Relaxed crystal structures

GeSb4Te7 (P-3m1), relaxed in HSE06+D3:
{"group": "P-3m1", "cell": {"a": 4.199, "c": 23.088}, "sites": [["Ge", "1a", 0, 0, 0], ["Sb", "2d", "1/3", "2/3", 0.1562], ["Sb", "2d", "1/3", "2/3", 0.4157], ["Te", "1b", 0, 0, 0.5], ["Te", "2c", 0, 0, 0.2294], ["Te", "2d", "1/3", "2/3", 0.6576], ["Te", "2d", "1/3", "2/3", 0.9288]]}

Bi4MgTe7 (P-3m1), relaxed in HSE06+D3:
{"group": "P-3m1", "cell": {"a": 4.295, "c": 23.366}, "sites": [["Bi", "2d", "1/3", "2/3", 0.155], ["Bi", "2d", "1/3", "2/3", 0.4139], ["Mg", "1a", 0, 0, 0], ["Te", "1b", 0, 0, 0.5], ["Te", "2c", 0, 0, 0.2279], ["Te", "2d", "1/3", "2/3", 0.6597], ["Te", "2d", "1/3", "2/3", 0.9332]]}

Bi4CdTe7 (P-3m1), relaxed in HSE06+D3:
{"group": "P-3m1", "cell": {"a": 4.318, "c": 23.351}, "sites": [["Bi", "2d", "1/3", "2/3", 0.1564], ["Bi", "2d", "1/3", "2/3", 0.414], ["Cd", "1a", 0, 0, 0], ["Te", "1b", 0, 0, 0.5], ["Te", "2c", 0, 0, 0.2291], ["Te", "2d", "1/3", "2/3", 0.6591], ["Te", "2d", "1/3", "2/3", 0.93]]}

PbBi4Te7 (P-3m1), relaxed in HSE06+D3:
{"group": "P-3m1", "cell": {"a": 4.348, "c": 23.748}, "sites": [["Pb", "1a", 0, 0, 0], ["Bi", "2d", "1/3", "2/3", 0.1653], ["Bi", "2d", "1/3", "2/3", 0.4163], ["Te", "1b", 0, 0, 0.5], ["Te", "2c", 0, 0, 0.2361], ["Te", "2d", "1/3", "2/3", 0.6551], ["Te", "2d", "1/3", "2/3", 0.9188]]}

HgSb4Te7 (P-3m1), relaxed in HSE06+D3:
{"group": "P-3m1", "cell": {"a": 4.245, "c": 22.782}, "sites": [["Hg", "1a", 0, 0, 0], ["Sb", "2d", "1/3", "2/3", 0.1578], ["Sb", "2d", "1/3", "2/3", 0.4155], ["Te", "1b", 0, 0, 0.5], ["Te", "2c", 0, 0, 0.2305], ["Te", "2d", "1/3", "2/3", 0.6581], ["Te", "2d", "1/3", "2/3", 0.9259]]}

CdSb4Te7 (P-3m1), relaxed in HSE06+D3:
{"group": "P-3m1", "cell": {"a": 4.233, "c": 22.999}, "sites": [["Cd", "1a", 0, 0, 0], ["Sb", "2d", "1/3", "2/3", 0.1574], ["Sb", "2d", "1/3", "2/3", 0.416], ["Te", "1b", 0, 0, 0.5], ["Te", "2c", 0, 0, 0.2294], ["Te", "2d", "1/3", "2/3", 0.6569], ["Te", "2d", "1/3", "2/3", 0.9271]]}

CaSb4Te7 (P-3m1), relaxed in HSE06+D3:
{"group": "P-3m1", "cell": {"a": 4.236, "c": 23.613}, "sites": [["Ca", "1a", 0, 0, 0], ["Sb", "2d", "1/3", "2/3", 0.1634], ["Sb", "2d", "1/3", "2/3", 0.4183], ["Te", "1b", 0, 0, 0.5], ["Te", "2c", 0, 0, 0.2335], ["Te", "2d", "1/3", "2/3", 0.6524], ["Te", "2d", "1/3", "2/3", 0.92]]}

MgSb4Te7 (P-3m1), relaxed in HSE06+D3:
{"group": "P-3m1", "cell": {"a": 4.206, "c": 23.12}, "sites": [["Mg", "1a", 0, 0, 0], ["Sb", "2d", "1/3", "2/3", 0.1553], ["Sb", "2d", "1/3", "2/3", 0.416], ["Te", "1b", 0, 0, 0.5], ["Te", "2c", 0, 0, 0.2274], ["Te", "2d", "1/3", "2/3", 0.6568], ["Te", "2d", "1/3", "2/3", 0.9308]]}

SrBi4Te7 (P-3m1), relaxed in HSE06+D3:
{"group": "P-3m1", "cell": {"a": 4.366, "c": 23.946}, "sites": [["Sr", "1a", 0, 0, 0], ["Bi", "2d", "1/3", "2/3", 0.168], ["Bi", "2d", "1/3", "2/3", 0.4173], ["Te", "1b", 0, 0, 0.5], ["Te", "2c", 0, 0, 0.2379], ["Te", "2d", "1/3", "2/3", 0.653], ["Te", "2d", "1/3", "2/3", 0.9158]]}
